Relaxed structures from a DFT study of ZnEt2 adsorbed on a free monolayer of h-BN

They can include metastable forms and reference structures, such as a clean host or a free molecule. Learned potentials proposed many of the starting structures, and made any amorphous part.

A slab (B25C4H10N25Zn), relaxed in r2SCAN+rVV10 with the first atom held:
65
Lattice="12.5026 0 0 -6.2513 10.8276 0 0 0 24" pbc="T T F"
B 0 1.444 5.028
N 1.252 0.722 5.047
N 3.754 0.721 5.02
N 8.755 0.721 5.046
N 11.255 0.721 5.011
B 2.505 1.443 5.038
B 5.004 1.443 5.041
B 10.004 1.443 5.034
N 0.003 2.887 5.032
N 5.004 2.887 5.048
N 10.005 2.887 5.043
B -1.248 3.609 5.043
B 1.252 3.609 5.049
N -3.748 9.383 5.036
N -1.248 9.384 5.048
N 3.753 9.383 5.041
B -4.998 10.104 5.043
B -2.497 10.106 5.033
B 2.503 10.106 5.049
B 5.003 10.106 5.033
N 6.254 0.721 5.05
B 7.504 1.443 5.054
N 2.503 2.886 5.052
N 7.504 2.887 5.059
B 3.754 3.609 5.054
B 6.254 3.608 5.06
B 8.754 3.609 5.058
N -1.248 5.053 5.055
N 1.253 5.052 5.061
N 3.753 5.052 5.063
N 6.254 5.052 5.067
N 8.755 5.052 5.063
B -2.498 5.774 5.06
B 0.002 5.775 5.06
B 2.503 5.774 5.064
B 5.004 5.774 5.066
B 7.504 5.774 5.066
N -2.498 7.218 5.058
N 0.002 7.218 5.063
N 2.503 7.218 5.064
N 5.004 7.218 5.063
N 7.504 7.218 5.063
B -3.748 7.939 5.053
B -1.248 7.94 5.057
B 1.253 7.94 5.062
B 3.753 7.94 5.057
B 6.254 7.939 5.06
N 1.253 9.384 5.058
N 6.254 9.384 5.051
B 0.003 10.106 5.053
H -1.047 2.059 7.574
H 3.767 2.125 7.619
H -3.171 10.463 7.603
H 4.5 10.415 7.674
C 2.875 0.301 8.448
Zn 1.026 0.859 8.362
C 11.679 1.422 8.435
C 10.666 0.274 8.52
H 9.634 0.637 8.532
H 4.921 1.092 8.452
C 3.887 1.453 8.473
H -0.93 2.072 9.312
H -3.252 10.508 9.343
H 3.779 2.065 9.372
H 4.555 10.504 9.425

A slab (B25C4H10N25Zn), relaxed in r2SCAN+rVV10 with the first atom held:
65
Lattice="12.5026 0 0 -6.2513 10.8276 0 0 0 24" pbc="T T F"
B 0 1.444 5.028
N 1.252 0.722 5.049
N 3.753 0.722 5.045
N 11.254 0.721 5.02
B 10.003 1.443 5.043
N 0.002 2.887 5.029
N 10.004 2.887 5.047
B -1.249 3.61 5.045
B 5.002 10.106 5.049
N 6.253 0.722 5.076
N 8.754 0.722 5.061
B 2.504 1.443 5.051
B 5.003 1.443 5.067
B 7.504 1.444 5.074
N 2.502 2.887 5.062
N 5.003 2.887 5.074
N 7.504 2.887 5.078
B 1.252 3.609 5.054
B 3.754 3.609 5.073
B 6.253 3.609 5.083
B 8.754 3.609 5.07
N -1.248 5.053 5.064
N 1.252 5.053 5.072
N 3.753 5.053 5.083
N 6.253 5.053 5.089
N 8.754 5.053 5.078
B -2.499 5.774 5.075
B 0.002 5.775 5.073
B 2.502 5.775 5.082
B 5.003 5.774 5.088
B 7.504 5.774 5.086
N -2.499 7.218 5.077
N 0.002 7.218 5.082
N 2.502 7.218 5.086
N 5.003 7.218 5.086
N 7.503 7.218 5.084
B -3.749 7.94 5.073
B -1.249 7.94 5.078
B 1.252 7.94 5.084
B 3.753 7.94 5.081
B 6.253 7.939 5.081
N -3.749 9.384 5.056
N -1.249 9.384 5.073
N 1.252 9.384 5.081
N 3.753 9.384 5.065
N 6.253 9.384 5.068
B -4.999 10.104 5.056
B -2.498 10.106 5.057
B 0.002 10.106 5.078
B 2.502 10.106 5.07
H -1.174 2.262 7.565
H -3.408 10.521 7.621
H 3.616 2.155 7.657
H 4.24 10.665 7.681
Zn 0.831 0.981 8.384
C 11.51 1.625 8.437
C 2.659 0.357 8.472
C 10.438 0.532 8.523
H 9.427 0.95 8.527
H 4.73 1.079 8.489
C 3.709 1.475 8.508
H -1.076 2.291 9.304
H 3.617 2.085 9.41
H -3.49 10.553 9.361
H 4.291 10.762 9.432
